Relaxed structures: YSi on InAlP2(110)

The contact is strained to fit the semiconductor's face, in one or more orientations, and the learned potential PET-MAD chose the terminations. DFT then relaxed each cell, with the semiconductor's middle held.

A periodic cell with two interfaces (Al12In11P26Si12Y18), relaxed in r2SCAN:
79
Lattice="4.0118 5.692 0 -4.0118 5.692 0 -2.3191 -1.7855 39.3781" pbc="T T T"
In -2.006 2.846 0
In 2.006 2.846 0
P 0 4.398 0
P 0 10.09 0
Al -4.012 5.692 2.006
Al 0 5.692 2.006
P -2.006 6.986 2.006
P 2.006 6.986 2.006
In -2.006 2.846 4.012
P 0 4.398 4.012
In -2.006 8.538 4.012
P 0 10.09 4.012
Al -4.012 5.692 6.018
Al 0 5.692 6.018
P -2.006 6.986 6.018
P 2.006 6.986 6.018
In -1.529 2.569 8.051
P 0.118 4.527 8.085
P 0.08 10.08 8.11
In -1.945 8.467 8.203
Al -0.381 0.637 9.557
Al -0.029 5.659 10.169
P -2.156 7.01 10.376
Y -2.525 4.062 10.561
P 1.695 6.992 10.885
P -0.362 4.331 12.182
P -0.359 10.055 12.335
Y -0.301 1.522 12.82
Y -0.354 7.288 12.896
Y 1.642 4.523 14.132
Y -2.331 4.499 14.21
Si -2.324 1.708 15.13
Si -2.36 7.414 15.102
Si -0.344 0.287 15.776
Si -0.333 5.984 15.779
Y -0.339 3.158 16.882
Y -0.342 8.848 16.875
Y -2.35 6.118 17.98
Y 1.667 6.116 17.984
Si -2.35 3.319 19.081
Si 1.664 3.319 19.078
Si -0.341 1.837 19.685
Si -0.343 7.529 19.678
Y -4.354 4.728 20.791
Y -0.344 4.73 20.787
Y -2.351 2 21.88
Y -2.346 7.691 21.882
Si -2.344 4.874 22.98
Si 1.658 4.875 22.977
Si -4.354 3.464 23.669
Si -0.343 3.471 23.669
Y -0.343 6.349 24.546
Y -0.344 0.665 24.557
Y -2.365 3.585 26.012
Y 1.681 3.584 26.013
P -2.29 0.718 26.463
P -2.408 6.41 26.462
P -0.338 3.428 28.089
P -4.351 3.447 28.171
Y -0.345 6.321 28.169
In -0.342 0.612 28.402
Al -2.284 3.959 29.477
Al 1.608 3.963 29.479
In -0.306 6.484 31.198
In -0.311 1.101 31.304
P -2.383 2.591 31.405
P -2.255 8.283 31.402
Al -2.319 3.906 33.36
Al 1.693 3.906 33.36
P -4.325 5.201 33.36
P -0.313 5.201 33.36
In -0.313 1.06 35.366
P -2.319 2.612 35.366
In -0.313 6.752 35.366
P -2.319 8.304 35.366
Al -2.319 3.906 37.372
Al 1.693 3.906 37.372
P -4.325 5.201 37.372
P -0.313 5.201 37.372
